Relaxed crystal structures

Tb3Ni7B2 (P63/mmc), relaxed in r2SCAN:
{"group": "P6_3/mmc", "cell": {"a": 5.056, "c": 14.176}, "sites": [["Tb", "2c", "1/3", "2/3", 0.25], ["Tb", "4f", "1/3", "2/3", 0.0314], ["Ni", "2a", 0, 0, 0], ["Ni", "12k", 0.1652, 0.3304, 0.6495], ["B", "2b", 0, 0, 0.25], ["B", "2d", "1/3", "2/3", 0.75]]}

TbNi3B2 (P6/mmm), relaxed in r2SCAN:
{"group": "P6/mmm", "cell": {"a": 4.951, "c": 3.123}, "sites": [["Tb", "1a", 0, 0, 0], ["B", "2c", "1/3", "2/3", 0], ["Ni", "3g", 0.5, 0, 0.5]]}

TbNi3GaB (P6/mmm), relaxed in r2SCAN:
{"group": "P6/mmm", "cell": {"a": 5.188, "c": 6.62}, "sites": [["Tb", "1a", 0, 0, 0], ["Tb", "1b", 0, 0, 0.5], ["Ga", "2c", "1/3", "2/3", 0], ["B", "2d", "1/3", "2/3", 0.5], ["Ni", "6i", 0.5, 0, 0.2966]]}

Tb6Ni14B4C (Amm2), no spin, relaxed in r2SCAN:
{"group": "Amm2", "cell": {"a": 14.69, "b": 5.037, "c": 8.719}, "sites": [["Tb", "2a", 0, 0, 0], ["Tb", "2b", 0.5, 0, 0.3361], ["Tb", "4c", 0.2204, 0, 0.9985], ["Tb", "4c", 0.2897, 0, 0.3316], ["Ni", "4c", 0.1295, 0, 0.5021], ["Ni", "4c", 0.2583, 0, 0.671], ["Ni", "4c", 0.4032, 0, 0.835], ["Ni", "8f", 0.1091, 0.2475, 0.7493], ["Ni", "8f", 0.4026, 0.2478, 0.5865], ["B", "2a", 0, 0, 0.3244], ["B", "2a", 0, 0, 0.668], ["B", "2b", 0.5, 0, 0.0034], ["B", "2b", 0.5, 0, 0.6698], ["C", "2a", 0, 0, 0.4966]]}

Tb2MgNi9Ga3B3 (R-3m), relaxed in r2SCAN:
{"group": "R-3m", "cell": {"a": 8.909, "c": 19.753}, "sites": [["Tb", "3a", 0, 0, 0], ["Mg", "6c", 0, 0, 0.3349], ["Tb", "3b", 0, 0, 0.5], ["Tb", "6c", 0, 0, 0.1719], ["B", "18f", 0.3324, 0, 0], ["Ga", "18g", 0.3326, 0, 0.5], ["Ni", "18h", 0.5003, 0.4997, 0.0662], ["Ni", "18h", 0.1693, 0.8307, 0.0672], ["Ni", "18h", 0.8301, 0.1699, 0.0672]]}

TbNi3GaB (P6/mmm), relaxed in revTPSS:
{"group": "P6/mmm", "cell": {"a": 5.143, "c": 6.631}, "sites": [["Tb", "1a", 0, 0, 0], ["Tb", "1b", 0, 0, 0.5], ["Ga", "2c", "1/3", "2/3", 0], ["B", "2d", "1/3", "2/3", 0.5], ["Ni", "6i", 0.5, 0, 0.2955]]}

Tb2MgNi9Zn3B3 (R-3m), relaxed in r2SCAN:
{"group": "R-3m", "cell": {"a": 8.764, "c": 20.172}, "sites": [["Tb", "3a", 0, 0, 0], ["Mg", "6c", 0, 0, 0.3351], ["Tb", "3b", 0, 0, 0.5], ["Tb", "6c", 0, 0, 0.1725], ["B", "18f", 0.3327, 0, 0], ["Zn", "18g", 0.3331, 0, 0.5], ["Ni", "18h", 0.5004, 0.4996, 0.0659], ["Ni", "18h", 0.1691, 0.8309, 0.0667], ["Ni", "18h", 0.8306, 0.1694, 0.0667]]}

Tb2MgNi9Zn3B3 (P6/mmm), relaxed in r2SCAN:
{"group": "P6/mmm", "cell": {"a": 8.76, "c": 6.726}, "sites": [["Tb", "1a", 0, 0, 0], ["Mg", "2c", "1/3", "2/3", 0], ["Tb", "1b", 0, 0, 0.5], ["Tb", "2d", "1/3", "2/3", 0.5], ["B", "6j", 0.3329, 0, 0], ["Zn", "6k", 0.3345, 0, 0.5], ["Ni", "6i", 0.5, 0, 0.1971], ["Ni", "12o", 0.1687, 0.3374, 0.2007]]}

Tb2MgNi9Cu3B3 (R-3m), relaxed in r2SCAN:
{"group": "R-3m", "cell": {"a": 8.611, "c": 20.362}, "sites": [["Tb", "3a", 0, 0, 0], ["Mg", "6c", 0, 0, 0.3343], ["Tb", "3b", 0, 0, 0.5], ["Tb", "6c", 0, 0, 0.1709], ["B", "18f", 0.3332, 0, 0], ["Cu", "18g", 0.3333, 0, 0.5], ["Ni", "18h", 0.5, 0.5, 0.0666], ["Ni", "18h", 0.1687, 0.8313, 0.0675], ["Ni", "18h", 0.8312, 0.1688, 0.0675]]}
